Relaxed crystal structures

ThZn2 (P6/mmm), relaxed in r2SCAN+rVV10:
{"group": "P6/mmm", "cell": {"a": 4.509, "c": 3.596}, "sites": [["Th", "1a", 0, 0, 0], ["Zn", "2d", "1/3", "2/3", 0.5]]}

TiBe2 (P6/mmm), relaxed in r2SCAN+rVV10:
{"group": "P6/mmm", "cell": {"a": 3.701, "c": 2.862}, "sites": [["Ti", "1a", 0, 0, 0], ["Be", "2d", "1/3", "2/3", 0.5]]}

ThAg2 (P6/mmm), relaxed in r2SCAN+rVV10:
{"group": "P6/mmm", "cell": {"a": 4.844, "c": 3.32}, "sites": [["Th", "1a", 0, 0, 0], ["Ag", "2d", "1/3", "2/3", 0.5]]}

ThBe2 (P6/mmm), relaxed in r2SCAN+rVV10:
{"group": "P6/mmm", "cell": {"a": 4.082, "c": 3.706}, "sites": [["Th", "1a", 0, 0, 0], ["Be", "2d", "1/3", "2/3", 0.5]]}

ScBe2 (P6/mmm), no spin, relaxed in r2SCAN+rVV10:
{"group": "P6/mmm", "cell": {"a": 3.906, "c": 3.121}, "sites": [["Sc", "1a", 0, 0, 0], ["Be", "2d", "1/3", "2/3", 0.5]]}

PaAu2 (P6/mmm), no spin, relaxed in r2SCAN+rVV10:
{"group": "P6/mmm", "cell": {"a": 4.79, "c": 3.05}, "sites": [["Pa", "1a", 0, 0, 0], ["Au", "2d", "1/3", "2/3", 0.5]]}

PaAg2 (P6/mmm), no spin, relaxed in r2SCAN+rVV10:
{"group": "P6/mmm", "cell": {"a": 4.841, "c": 3.017}, "sites": [["Pa", "1a", 0, 0, 0], ["Ag", "2d", "1/3", "2/3", 0.5]]}
